Relaxed surfaces of Ti3AsC2 (P63/mmc)

Miller indices refer to the conventional cell with roughly a = 3.1 Å, c = 16.8 Å. A slab's termination, or an adsorbate's site, needn't be the most stable one. Unless it was free, the lattice is the bulk crystal's, which may come from another functional.

A (0001) slab with As beyond the crystal's formula (As3C4Ti6), relaxed in PBEsol:
13
Lattice="3.1139 0 0 -1.557 2.6967 0 0 0 31.6865" pbc="T T F"
As 0 0 7.181
Ti 0 1.798 9.256
C 1.557 0.899 10.334
Ti 0 0 11.601
C 0 1.798 12.854
Ti 1.557 0.899 13.939
As 0 0 15.843
Ti 1.557 0.899 17.748
C 0 1.798 18.833
Ti 0 0 20.086
C 1.557 0.899 21.352
Ti 0 1.798 22.43
As 0 0 24.506

A (0001) slab with As2Ti beyond the crystal's formula (As4C4Ti7), relaxed in PBEsol:
15
Lattice="3.1139 0 0 -1.557 2.6967 0 0 0 40.1797" pbc="T T F"
As 1.557 0.899 9.634
Ti 0 0 11.689
C 0 1.798 12.825
Ti 1.557 0.899 13.974
As 0 0 15.85
Ti 1.557 0.899 17.758
C 0 1.798 18.833
Ti 0 0 20.09
C 1.557 0.899 21.346
Ti 0 1.798 22.422
As 0 0 24.33
Ti 0 1.798 26.205
C 1.557 0.899 27.355
Ti 0 0 28.491
As 0 1.798 30.545
